Relaxed structures from a DFT study of the Si vacancy at the Si core of the Lomer edge dislocation in SiC (F-43m)

They can include metastable forms and reference structures, such as a clean host or a free molecule. Learned potentials proposed many of the starting structures, and made any amorphous part.

The defect in the perfect supercell (C288Si287, charge +1, net moment 1 μB), relaxed in r2SCAN:
575
Lattice="16.0065 -15.0911 0 16.0065 15.0911 0 0 0 12.3218" pbc="T T T"
C 16.008 -13.204 0
Si 17.787 -12.576 0
C 12.45 -10.689 0
C 17.785 -10.69 0.001
Si 14.229 -10.061 0
Si 19.563 -10.062 0.001
C 8.893 -8.175 -0.001
C 14.228 -8.175 0
C 19.562 -8.175 0.002
Si 10.671 -7.547 0
Si 16.006 -7.546 0.001
Si 21.339 -7.546 0.003
C 10.671 -5.66 0
C 16.005 -5.66 0.001
C 21.326 -5.659 0.011
Si 7.115 -5.031 -0.001
Si 12.449 -5.032 0
Si 17.782 -5.031 0.002
Si 23.109 -5.021 0.022
C 7.115 -3.144 0
C 12.449 -3.145 0
C 17.783 -3.144 0.001
C 23.112 -3.14 0.007
C 28.463 -3.141 -0.001
Si 3.56 -2.515 -0.001
Si 8.893 -2.517 0
Si 14.228 -2.517 0
Si 19.56 -2.515 0.001
Si 24.88 -2.521 0.02
C 3.558 -0.629 0
C 8.893 -0.63 0
C 14.228 -0.63 0
C 19.562 -0.629 0.001
C 24.896 -0.618 0.003
C 30.238 -0.627 0
Si 0.005 0.002 0
Si 5.336 -0.001 0
Si 10.671 -0.003 0
Si 16.006 -0.001 0
Si 21.339 0.002 0.001
Si 26.678 0 0.001
C 5.335 1.885 0
C 10.671 1.884 0.001
C 16.006 1.886 0
C 21.341 1.887 0
C 26.678 1.887 0
Si 7.113 2.511 0.001
Si 12.45 2.51 0
Si 17.784 2.515 -0.001
Si 23.118 2.517 0
Si 28.458 2.515 0
C 7.113 4.398 0.001
C 12.451 4.398 0
C 17.785 4.402 -0.001
C 23.12 4.402 -0.001
Si 8.89 5.02 0.001
Si 14.229 5.028 -0.001
Si 19.563 5.031 -0.001
Si 24.899 5.03 0
C 8.891 6.908 0.004
C 19.564 6.917 -0.001
Si 21.343 7.546 -0.001
C 21.343 9.432 -0.001
C 17.788 11.948 -0.001
C 10.772 9.356 0.174
Si 15.119 -12.576 1.54
C 15.117 -10.69 1.54
C 20.453 -10.69 1.541
Si 11.561 -10.061 1.54
Si 16.896 -10.061 1.541
C 11.56 -8.175 1.54
C 16.895 -8.175 1.541
C 22.231 -8.174 1.542
Si 8.003 -7.546 1.54
Si 13.339 -7.546 1.541
Si 18.672 -7.546 1.542
C 8.004 -5.66 1.54
C 13.338 -5.66 1.541
C 18.668 -5.66 1.544
C 24.003 -5.658 1.549
Si 9.782 -5.032 1.54
Si 15.116 -5.031 1.541
Si 20.442 -5.029 1.548
Si 25.764 -5.02 1.548
C 4.448 -3.144 1.54
C 9.782 -3.145 1.54
C 15.116 -3.145 1.541
C 20.448 -3.143 1.544
C 25.785 -3.141 1.544
Si 6.226 -2.516 1.54
Si 11.56 -2.517 1.54
Si 16.894 -2.515 1.541
Si 22.222 -2.511 1.547
Si 27.567 -2.515 1.539
C 0.891 -0.628 1.54
C 6.225 -0.63 1.54
C 11.56 -0.63 1.541
C 16.895 -0.629 1.54
C 22.227 -0.626 1.543
C 27.567 -0.63 1.539
Si 2.67 0.001 1.54
Si 8.003 -0.002 1.541
Si 13.339 -0.003 1.54
Si 18.672 0.001 1.54
Si 24.003 0.005 1.548
Si 29.348 0.001 1.54
C 2.669 1.887 1.54
C 8.003 1.884 1.541
C 13.339 1.885 1.54
C 18.674 1.887 1.54
C 24.009 1.889 1.54
C 29.346 1.886 1.54
Si 4.447 2.514 1.541
Si 9.781 2.51 1.541
Si 15.117 2.514 1.54
Si 20.451 2.516 1.54
Si 25.788 2.516 1.541
C 9.782 4.397 1.542
C 15.118 4.401 1.539
C 20.453 4.402 1.54
C 25.788 4.402 1.54
Si 6.224 5.029 1.541
Si 11.56 5.017 1.54
Si 16.897 5.03 1.539
Si 22.23 5.032 1.54
C 11.566 6.907 1.548
C 16.897 6.917 1.539
C 22.232 6.917 1.539
Si 8.001 7.544 1.543
Si 13.342 7.543 1.537
Si 18.676 7.546 1.539
C 13.349 9.431 1.546
C 18.677 9.432 1.539
Si 15.129 10.064 1.538
Si 20.455 10.061 1.539
C 15.121 11.949 1.54
Si 16.901 12.578 1.54
C 16.007 -13.205 3.08
Si 17.786 -12.576 3.081
C 12.45 -10.69 3.08
C 17.785 -10.69 3.081
Si 14.229 -10.061 3.081
Si 19.563 -10.061 3.081
C 8.893 -8.175 3.08
C 14.227 -8.175 3.081
C 19.563 -8.175 3.082
Si 10.671 -7.546 3.08
Si 16.006 -7.546 3.081
Si 21.34 -7.546 3.083
C 10.671 -5.66 3.08
C 16.004 -5.66 3.082
C 21.338 -5.659 3.085
Si 7.115 -5.031 3.08
Si 12.449 -5.032 3.081
Si 17.78 -5.03 3.083
Si 23.112 -5.029 3.088
C 7.115 -3.144 3.08
C 12.449 -3.145 3.081
C 17.782 -3.144 3.082
C 23.117 -3.142 3.084
C 28.456 -3.144 3.078
Si 3.56 -2.514 3.08
Si 8.893 -2.517 3.08
Si 14.227 -2.517 3.081
Si 19.558 -2.514 3.083
Si 24.893 -2.511 3.086
C 3.558 -0.629 3.08
C 8.893 -0.63 3.081
C 14.228 -0.63 3.081
C 19.561 -0.628 3.082
C 24.897 -0.627 3.081
C 30.235 -0.629 3.079
Si 0.002 0.001 3.08
Si 5.337 0 3.08
Si 10.671 -0.003 3.081
Si 16.006 -0.001 3.08
Si 21.337 0.003 3.082
Si 26.677 0.001 3.08
C 5.336 1.886 3.081
C 10.671 1.885 3.081
C 16.006 1.886 3.08
C 21.34 1.888 3.081
C 26.677 1.886 3.08
Si 7.114 2.514 3.081
Si 12.449 2.51 3.08
Si 17.784 2.516 3.08
Si 23.118 2.518 3.081
Si 28.457 2.515 3.08
C 7.114 4.401 3.081
C 12.451 4.399 3.082
C 17.785 4.402 3.079
C 23.12 4.403 3.08
Si 8.891 5.028 3.082
Si 14.229 5.028 3.079
Si 19.563 5.031 3.079
Si 24.899 5.031 3.08
C 8.892 6.917 3.082
C 14.229 6.916 3.08
C 19.564 6.917 3.079
Si 10.669 7.542 3.081
Si 16.009 7.546 3.079
Si 21.343 7.546 3.079
C 10.673 9.43 3.089
C 16.01 9.432 3.08
C 21.344 9.432 3.079
Si 12.451 10.062 3.079
Si 17.79 10.062 3.079
C 17.787 11.948 3.08
Si 14.231 12.577 3.079
Si 15.119 -12.575 4.62
C 15.117 -10.69 4.621
C 20.453 -10.69 4.621
Si 11.561 -10.061 4.62
Si 16.896 -10.061 4.621
C 11.56 -8.175 4.62
C 16.896 -8.175 4.622
C 22.231 -8.174 4.622
Si 8.004 -7.546 4.62
Si 13.339 -7.546 4.621
Si 18.673 -7.546 4.622
C 8.004 -5.66 4.62
C 13.338 -5.66 4.621
C 18.672 -5.659 4.623
C 24.007 -5.658 4.624
Si 9.782 -5.031 4.621
Si 15.115 -5.031 4.622
Si 20.448 -5.03 4.623
Si 25.781 -5.026 4.623
C 4.448 -3.144 4.62
C 9.782 -3.145 4.621
C 15.116 -3.144 4.621
C 20.449 -3.143 4.622
C 25.787 -3.142 4.62
Si 6.226 -2.515 4.62
Si 11.56 -2.517 4.621
Si 16.893 -2.515 4.622
Si 22.225 -2.513 4.622
Si 27.567 -2.514 4.62
C 0.89 -0.628 4.62
C 6.226 -0.629 4.621
C 11.56 -0.63 4.621
C 16.894 -0.629 4.621
C 22.229 -0.627 4.621
C 27.567 -0.629 4.62
Si 2.67 0.001 4.62
Si 8.004 -0.001 4.621
Si 13.338 -0.003 4.621
Si 18.671 0.001 4.621
Si 24.006 0.003 4.62
Si 29.347 0.001 4.62
C 2.668 1.887 4.621
C 8.004 1.886 4.621
C 13.339 1.885 4.621
C 18.673 1.887 4.621
C 24.009 1.888 4.62
C 29.346 1.886 4.62
Si 4.447 2.515 4.621
Si 9.781 2.513 4.621
Si 15.118 2.514 4.62
Si 20.45 2.517 4.62
Si 25.788 2.516 4.62
C 9.782 4.401 4.622
C 15.118 4.401 4.62
C 20.452 4.403 4.62
C 25.788 4.401 4.62
Si 6.224 5.029 4.622
Si 11.56 5.028 4.621
Si 16.897 5.03 4.619
Si 22.23 5.032 4.62
C 11.561 6.916 4.622
C 16.897 6.917 4.619
C 22.232 6.917 4.62
Si 8.002 7.545 4.623
Si 13.34 7.545 4.619
Si 18.676 7.546 4.619
C 13.341 9.432 4.62
C 18.677 9.432 4.619
Si 15.121 10.062 4.619
Si 20.456 10.062 4.619
C 15.118 11.948 4.619
Si 16.899 12.577 4.62
C 16.007 -13.204 6.161
Si 17.786 -12.575 6.161
C 12.45 -10.69 6.161
C 17.785 -10.689 6.161
Si 14.229 -10.061 6.161
Si 19.564 -10.061 6.162
C 8.893 -8.174 6.16
C 14.228 -8.175 6.161
C 19.564 -8.174 6.162
Si 10.671 -7.546 6.161
Si 16.006 -7.546 6.161
Si 21.341 -7.546 6.163
C 10.671 -5.66 6.161
C 16.005 -5.66 6.162
C 21.34 -5.658 6.163
Si 7.115 -5.031 6.16
Si 12.449 -5.031 6.161
Si 17.781 -5.03 6.161
Si 23.115 -5.029 6.161
C 7.115 -3.144 6.16
C 12.449 -3.145 6.161
C 17.782 -3.144 6.162
C 23.118 -3.142 6.161
C 28.457 -3.143 6.16
Si 3.56 -2.514 6.16
Si 8.893 -2.516 6.161
Si 14.227 -2.516 6.161
Si 19.558 -2.514 6.161
Si 24.894 -2.511 6.156
C 3.558 -0.628 6.16
C 8.893 -0.63 6.161
C 14.228 -0.629 6.161
C 19.561 -0.628 6.161
C 24.897 -0.626 6.159
C 30.236 -0.628 6.16
Si 0.003 0.001 6.16
Si 5.337 0 6.161
Si 10.671 -0.002 6.161
Si 16.005 0 6.161
Si 21.337 0.003 6.16
Si 26.677 0.002 6.159
C 5.336 1.887 6.161
C 10.671 1.885 6.161
C 16.006 1.886 6.161
C 21.34 1.888 6.16
C 26.678 1.887 6.16
Si 7.114 2.514 6.161
Si 12.45 2.511 6.16
Si 17.784 2.516 6.161
Si 23.117 2.518 6.158
Si 28.457 2.516 6.16
C 7.115 4.402 6.162
C 12.451 4.399 6.16
C 17.785 4.402 6.16
C 23.12 4.403 6.16
Si 8.892 5.029 6.162
Si 14.229 5.029 6.159
Si 19.563 5.032 6.16
Si 24.899 5.031 6.16
C 8.893 6.918 6.164
C 14.23 6.917 6.159
C 19.564 6.917 6.16
Si 10.671 7.545 6.162
Si 16.009 7.546 6.158
Si 21.343 7.546 6.16
C 10.673 9.433 6.155
C 16.013 9.432 6.157
C 21.343 9.432 6.16
Si 12.453 10.062 6.161
Si 17.791 10.062 6.158
C 17.788 11.948 6.159
Si 14.231 12.578 6.16
Si 15.119 -12.575 7.701
C 15.118 -10.689 7.701
C 20.454 -10.689 7.702
Si 11.561 -10.06 7.7
Si 16.896 -10.061 7.701
C 11.56 -8.175 7.701
C 16.895 -8.175 7.702
C 22.233 -8.173 7.704
Si 8.004 -7.546 7.7
Si 13.339 -7.546 7.701
Si 18.673 -7.546 7.702
C 8.004 -5.66 7.701
C 13.338 -5.66 7.702
C 18.67 -5.659 7.702
C 24.009 -5.656 7.702
Si 9.782 -5.031 7.701
Si 15.116 -5.031 7.702
Si 20.446 -5.029 7.699
Si 25.775 -5.019 7.698
C 4.448 -3.144 7.7
C 9.782 -3.145 7.701
C 15.116 -3.144 7.702
C 20.449 -3.143 7.701
C 25.787 -3.139 7.695
Si 6.226 -2.515 7.7
Si 11.56 -2.517 7.701
Si 16.894 -2.515 7.702
Si 22.223 -2.512 7.697
Si 27.569 -2.514 7.699
C 0.892 -0.627 7.7
C 6.226 -0.629 7.701
C 11.56 -0.63 7.701
C 16.895 -0.629 7.702
C 22.228 -0.626 7.7
C 27.568 -0.629 7.7
Si 2.671 0.001 7.7
Si 8.004 -0.002 7.701
Si 13.339 -0.002 7.701
Si 18.672 0.001 7.701
Si 24.003 0.005 7.692
Si 29.348 0.002 7.7
C 2.669 1.887 7.701
C 8.004 1.885 7.701
C 13.339 1.885 7.701
C 18.674 1.887 7.701
C 24.009 1.89 7.7
C 29.346 1.887 7.7
Si 4.447 2.515 7.701
Si 9.781 2.512 7.701
Si 15.117 2.514 7.7
Si 20.451 2.517 7.701
Si 25.788 2.516 7.699
C 9.782 4.4 7.702
C 15.118 4.402 7.7
C 20.452 4.402 7.7
C 25.788 4.402 7.7
Si 6.225 5.03 7.702
Si 11.562 5.022 7.7
Si 16.896 5.031 7.7
Si 22.23 5.031 7.7
C 11.565 6.909 7.697
C 16.896 6.917 7.7
C 22.231 6.917 7.7
Si 8.003 7.546 7.704
Si 13.342 7.546 7.7
Si 18.676 7.547 7.7
C 13.356 9.433 7.692
C 18.677 9.433 7.699
Si 15.13 10.063 7.696
Si 20.455 10.062 7.7
C 15.123 11.949 7.698
Si 16.902 12.579 7.699
C 10.775 9.373 9.087
C 16.008 -13.204 9.241
Si 17.787 -12.575 9.241
C 12.45 -10.689 9.241
C 17.785 -10.689 9.242
Si 14.229 -10.06 9.241
Si 19.563 -10.061 9.242
C 8.893 -8.175 9.241
C 14.228 -8.175 9.242
C 19.563 -8.174 9.242
Si 10.671 -7.546 9.241
Si 16.006 -7.546 9.242
Si 21.341 -7.546 9.243
C 10.671 -5.66 9.241
C 16.005 -5.66 9.242
C 21.332 -5.658 9.239
Si 7.115 -5.031 9.241
Si 12.449 -5.032 9.242
Si 17.783 -5.031 9.242
Si 23.119 -5.019 9.23
C 7.115 -3.144 9.241
C 12.449 -3.145 9.242
C 17.784 -3.144 9.242
C 23.114 -3.139 9.238
C 28.467 -3.14 9.237
Si 3.56 -2.514 9.24
Si 8.893 -2.517 9.241
Si 14.227 -2.516 9.242
Si 19.561 -2.515 9.242
Si 24.882 -2.518 9.215
C 3.559 -0.628 9.241
C 8.893 -0.63 9.241
C 14.228 -0.63 9.242
C 19.562 -0.629 9.242
C 24.896 -0.615 9.237
C 30.239 -0.626 9.24
Si 0.005 0.003 9.24
Si 5.337 -0.001 9.241
Si 10.671 -0.003 9.241
Si 16.006 0 9.241
Si 21.339 0.001 9.241
Si 26.679 0.001 9.238
C 5.336 1.886 9.242
C 10.671 1.885 9.242
C 16.006 1.886 9.241
C 21.341 1.887 9.241
C 26.678 1.888 9.241
Si 7.114 2.512 9.241
Si 12.45 2.511 9.241
Si 17.784 2.516 9.241
Si 23.118 2.517 9.24
Si 28.458 2.516 9.24
C 7.114 4.4 9.242
C 12.451 4.398 9.241
C 17.785 4.402 9.241
C 23.12 4.402 9.241
Si 8.892 5.025 9.242
Si 14.229 5.029 9.24
Si 19.563 5.031 9.24
Si 24.899 5.03 9.24
C 8.894 6.914 9.244
C 14.229 6.917 9.241
C 19.564 6.917 9.24
Si 16.009 7.546 9.24
Si 21.343 7.546 9.24
C 16.013 9.433 9.239
C 21.343 9.432 9.24
Si 12.474 10.071 9.243
Si 17.791 10.062 9.24
C 17.788 11.948 9.24
Si 14.24 12.581 9.238
Si 10.669 7.531 9.25
Si 15.122 -12.574 10.781
C 15.118 -10.689 10.782
C 20.451 -10.692 10.782
Si 11.561 -10.061 10.781
Si 16.897 -10.061 10.782
C 11.56 -8.175 10.781
C 16.896 -8.175 10.782
C 22.226 -8.182 10.784
Si 8.003 -7.546 10.781
Si 13.339 -7.546 10.782
Si 18.674 -7.546 10.783
C 8.004 -5.66 10.781
C 13.338 -5.66 10.782
C 18.672 -5.659 10.783
C 23.824 -5.718 10.795
Si 9.782 -5.032 10.781
Si 15.116 -5.031 10.782
Si 20.449 -5.03 10.784
C 4.448 -3.144 10.781
C 9.782 -3.145 10.781
C 15.117 -3.145 10.782
C 20.452 -3.144 10.783
C 25.786 -2.926 10.778
Si 6.226 -2.516 10.781
Si 11.56 -2.517 10.782
Si 16.894 -2.515 10.782
Si 22.227 -2.514 10.783
Si 27.594 -2.521 10.776
C 0.892 -0.628 10.781
C 6.226 -0.629 10.781
C 11.56 -0.63 10.782
C 16.895 -0.629 10.782
C 22.23 -0.629 10.782
C 27.572 -0.617 10.78
Si 2.671 0.001 10.781
Si 8.003 -0.002 10.782
Si 13.339 -0.003 10.782
Si 18.673 0 10.782
Si 24.005 0.001 10.781
Si 29.357 0.004 10.78
C 2.668 1.886 10.782
C 8.003 1.885 10.782
C 13.339 1.885 10.781
C 18.674 1.887 10.781
C 24.009 1.888 10.781
C 29.347 1.889 10.781
Si 4.446 2.513 10.782
Si 9.781 2.51 10.782
Si 15.117 2.514 10.781
Si 20.451 2.516 10.781
Si 25.788 2.514 10.781
C 9.782 4.398 10.782
C 15.118 4.401 10.781
C 20.452 4.402 10.781
C 25.788 4.401 10.781
Si 6.222 5.023 10.783
Si 11.562 5.02 10.78
Si 16.896 5.03 10.78
Si 22.231 5.031 10.781
C 11.564 6.908 10.782
C 16.897 6.917 10.78
C 22.231 6.917 10.781
Si 8.011 7.531 10.785
Si 13.342 7.544 10.78
Si 18.676 7.546 10.78
C 13.351 9.433 10.779
C 18.677 9.432 10.78
Si 15.13 10.063 10.779
Si 20.455 10.062 10.781
C 15.123 11.949 10.78
Si 16.902 12.578 10.78
C 14.229 6.917 12.32
Si 10.664 7.516 12.31
Si 16.009 7.546 12.32
C 16.012 9.433 12.321
Si 12.472 10.071 12.306
Si 17.791 10.062 12.321
Si 14.239 12.58 12.32
